Relaxed structures: Pnnm CrB4(101) on I4/mmm TiAl3(001)

1 cell of CrB4(101) on 2 of TiAl3(001), with [10-1] along [110]; the film is strained by −1.0% and −1.9% in the plane and +0.7% along its normal. The learned potential PET-MAD placed the film on the substrate, for up to three pairs of terminations. DFT then relaxed up to 6 Å on each side of the interface, with the rest of the substrate held and the rest of the film rigid, and the same atoms of each slab alone.

The interface (18 Al, 40 B, 10 Cr and 6 Ti atoms), relaxed in r2SCAN+rVV10:
74
Lattice="3.8156 3.8156 0 -3.8156 3.8156 0 0 0 36" pbc="T T F"
Al 0 1.908 6.568
Al -1.91 3.818 6.567
Al 1.906 3.818 6.567
Al 0 5.724 6.568
Ti -3.815 3.814 8.607
Ti 0.001 3.814 8.607
Al -1.908 1.908 8.666
Al 1.907 1.908 8.666
Al 0 1.907 10.753
Al -1.909 3.816 10.753
Al 1.907 3.816 10.753
Al 0 5.723 10.753
Ti -1.911 1.919 12.882
Ti 1.896 1.914 12.884
Al -0.003 3.83 12.867
Al 3.804 3.819 12.868
Al 0.01 1.921 14.966
Al -1.919 3.837 14.968
Al 1.905 3.829 14.991
Al -0.026 5.737 14.986
Al -1.812 1.973 16.939
Al 1.813 1.822 17.115
Ti 0.063 3.906 17.155
Ti 3.712 3.714 17.297
B -1.489 3.706 18.779
B 1.034 5.098 18.809
B 1.956 3.676 18.964
B -2.801 4.707 19.053
Cr -0.84 1.843 19.404
Cr -0.838 5.638 19.414
B -2.715 2.785 19.728
B 0.115 3.773 19.683
B 1.125 2.401 19.924
B 3.51 3.785 19.858
B -1.788 2.272 21.224
B -0.39 4.699 21.21
B -0.799 0.893 21.398
B -1.778 5.692 21.412
Cr 0.17 2.846 21.802
Cr 0.171 6.666 21.792
B -1.691 3.812 22.183
B 1.13 4.802 22.182
B 0.744 0.996 22.348
B 2.135 3.426 22.351
B -0.772 3.294 23.664
B 0.613 5.718 23.661
B 0.231 1.915 23.834
B -0.764 6.725 23.835
Cr -2.628 3.87 24.231
Cr 1.187 3.87 24.23
B -1.668 2.012 24.625
B -0.677 4.831 24.626
B 1.766 2.023 24.799
B 3.148 4.447 24.796
B -2.193 2.924 26.097
B 0.239 4.306 26.1
B 1.238 2.929 26.262
B -3.572 3.921 26.264
Cr -1.611 4.891 26.643
Cr 2.205 4.891 26.642
B -0.644 3.023 27.051
B 0.338 5.855 27.052
B 0.336 1.632 27.233
B 2.763 3.022 27.233
B -1.203 3.925 28.62
B 1.243 5.295 28.623
B 2.24 3.918 28.801
B -2.581 4.923 28.806
Cr -0.619 2.058 28.996
Cr -0.625 5.879 28.996
B -2.536 3.02 29.322
B 0.338 3.964 29.323
B -0.042 0.155 29.508
B 1.291 2.643 29.508

The strained slab of Pnnm CrB4(101) alone (40 B and 10 Cr atoms), relaxed in r2SCAN+rVV10:
50
Lattice="3.8156 3.8156 0 -3.8156 3.8156 0 0 0 24" pbc="T T F"
B -1.49 3.854 6.649
B 0.984 5.196 6.649
B 1.925 3.884 6.869
B -2.802 4.795 6.869
Cr -0.933 1.947 7.205
Cr -0.923 5.753 7.205
B -2.788 2.91 7.409
B 0.04 3.898 7.409
B 1.034 2.535 7.586
B 3.481 3.904 7.586
B -1.86 2.401 8.993
B -0.47 4.826 8.993
B -0.86 1.017 9.174
B 1.962 2.01 9.174
Cr 0.095 2.969 9.587
Cr 0.098 6.78 9.588
B -1.764 3.927 9.949
B 1.057 4.921 9.947
B 0.678 1.115 10.108
B 2.061 3.548 10.108
B -0.846 3.41 11.435
B 0.539 5.834 11.432
B 0.157 2.031 11.606
B 2.978 3.025 11.607
Cr -2.702 3.986 12.002
Cr 1.114 3.986 12.001
B -1.742 2.127 12.397
B -0.75 4.947 12.398
B -0.742 0.748 12.568
B 1.692 2.139 12.57
B -2.267 3.04 13.868
B 0.166 4.422 13.871
B 0.17 0.221 14.035
B 1.165 3.045 14.033
Cr -1.684 5.006 14.414
Cr 2.131 5.006 14.413
B -0.718 3.139 14.823
B 0.264 5.971 14.824
B 0.263 1.748 15.004
B 2.689 3.137 15.004
B -1.277 4.041 16.392
B 1.169 5.41 16.394
B 1.161 1.224 16.577
B 2.166 4.034 16.572
Cr -0.693 2.173 16.767
Cr -0.698 5.995 16.767
B -2.61 3.136 17.093
B 0.265 4.08 17.095
B -0.116 0.271 17.279
B 1.217 2.758 17.279

The interface (18 Al, 40 B, 10 Cr and 6 Ti atoms), relaxed in r2SCAN+rVV10:
74
Lattice="3.8156 3.8156 0 -3.8156 3.8156 0 0 0 38.4" pbc="T T F"
Al -0.002 3.811 7.612
Al -0.002 7.627 7.612
Ti -1.91 5.718 7.717
Ti 1.906 5.718 7.717
Al -0.001 1.909 9.762
Al -1.911 3.814 9.762
Al 1.904 3.814 9.762
Al -0.001 5.724 9.762
Al 1.906 1.908 11.9
Al 1.906 5.723 11.9
Ti 0 0 11.964
Ti 0 3.816 11.964
Al -0.002 1.907 14.066
Al -1.904 3.82 14.066
Al 1.905 3.815 14.065
Al 0.003 5.73 14.066
Al 0.009 0.009 16.122
Al 0.005 3.828 16.121
Ti -1.888 1.913 16.225
Ti 1.911 1.931 16.225
Al -0.001 1.979 18.211
Al -2.032 3.831 18.182
Al 1.975 3.819 18.211
Al 0.011 5.604 18.18
B -1.095 4.077 20.155
B 0.242 6.554 20.15
B -0.152 2.709 20.349
B 2.691 3.682 20.352
Cr 0.832 0.856 20.664
Cr 0.838 4.665 20.665
B -2.034 2.785 21.031
B -1.049 5.617 21.032
B -1.039 1.407 21.198
B 1.387 2.795 21.198
B -2.546 3.709 22.536
B -0.126 5.105 22.536
B -0.116 0.885 22.711
B 0.866 3.719 22.711
Cr 1.833 1.852 23.095
Cr 1.833 5.668 23.095
B -1.016 3.807 23.488
B -0.028 6.635 23.49
B -0.018 2.429 23.657
B 2.409 3.817 23.656
B -1.534 4.726 24.969
B 0.896 6.118 24.972
B 0.904 1.917 25.143
B 1.899 4.739 25.142
Cr -0.96 2.878 25.538
Cr 2.856 2.877 25.539
B -2.824 3.839 25.934
B 0 4.835 25.933
B -0.381 1.03 26.107
B 1.001 3.455 26.104
B -1.908 3.314 27.408
B -0.525 5.747 27.405
B -0.909 1.936 27.57
B 1.912 2.929 27.572
Cr 0.058 3.898 27.95
Cr 0.058 0.083 27.951
B -1.81 4.863 28.361
B 1.024 5.846 28.359
B 0.616 2.029 28.541
B 2.005 4.455 28.541
B -0.904 4.302 29.931
B 0.465 6.749 29.928
B 0.092 2.925 30.109
B 2.903 3.931 30.114
Cr 1.044 1.071 30.304
Cr 1.049 4.881 30.304
B -1.809 2.971 30.631
B -0.868 5.843 30.63
B -0.857 1.65 30.816
B 1.626 2.978 30.816
